Relaxed crystal structures

In2TeS (R3m), relaxed in r2SCAN+rVV10:
{"group": "R3m", "cell": {"a": 4.1, "c": 25.489}, "sites": [["In", "3a", 0, 0, 0], ["In", "3a", 0, 0, 0.1092], ["Te", "3a", 0, 0, 0.834], ["S", "3a", 0, 0, 0.6258]]}

In2TeS (Pm), relaxed in r2SCAN+rVV10:
{"group": "Pm", "cell": {"a": 6.999, "b": 4.111, "c": 9.172, "beta": 109.48}, "sites": [["In", "1a", 0.0604, 0, 0.1616], ["In", "1a", 0.9191, 0, 0.8392], ["In", "1b", 0.5728, 0.5, 0.1596], ["In", "1b", 0.4322, 0.5, 0.8379], ["Te", "1a", 0.4789, 0, 0.3346], ["Te", "1a", 0.1839, 0, 0.6644], ["S", "1b", 0.9548, 0.5, 0.2829], ["S", "1b", 0.7086, 0.5, 0.7167]]}

In2TeS (Cm), relaxed in r2SCAN+rVV10:
{"group": "Cm", "cell": {"a": 17.836, "b": 4.092, "c": 7.047, "beta": 100.22}, "sites": [["In", "2a", 0.0785, 0, 0.0504], ["In", "2a", 0.9192, 0, 0.9784], ["In", "2a", 0.5797, 0, 0.5284], ["In", "2a", 0.4217, 0, 0.4578], ["Te", "2a", 0.1627, 0, 0.746], ["Te", "2a", 0.8374, 0, 0.5957], ["S", "2a", 0.6415, 0, 0.2316], ["S", "2a", 0.3577, 0, 0.1074]]}

In2TeS (Pmmn), relaxed in r2SCAN+rVV10:
{"group": "Pmmn", "origin": 2, "cell": {"a": 4.088, "b": 17.618, "c": 7.043}, "sites": [["In", "4e", 0.25, 0.3293, 0.4586], ["In", "4e", 0.25, 0.6712, 0.0645], ["Te", "4e", 0.25, 0.412, 0.1149], ["S", "4e", 0.25, 0.6083, 0.3879]]}

In2TeS (Pmn21), relaxed in r2SCAN+rVV10:
{"group": "Pmn2_1", "cell": {"a": 4.198, "b": 4.844, "c": 11.142}, "sites": [["In", "2a", 0, 0.8165, 0.113], ["In", "2a", 0, 0.6015, 0.8782], ["S", "2a", 0, 0.7038, 0.3355], ["Te", "2a", 0, 0.7883, 0.6385]]}

In2TeS (R3m), relaxed in r2SCAN+rVV10:
{"group": "R3m", "cell": {"a": 8.162, "c": 26.32}, "sites": [["In", "3a", 0, 0, 0], ["In", "9b", 0.5035, 0.4965, -0.0006], ["In", "3a", 0, 0, 0.1061], ["In", "9b", 0.4952, 0.5048, 0.1051], ["Te", "3a", 0, 0, 0.8268], ["S", "9b", 0.5004, 0.4996, 0.8129], ["S", "3a", 0, 0, 0.626], ["Te", "9b", 0.5002, 0.4998, 0.6093]]}
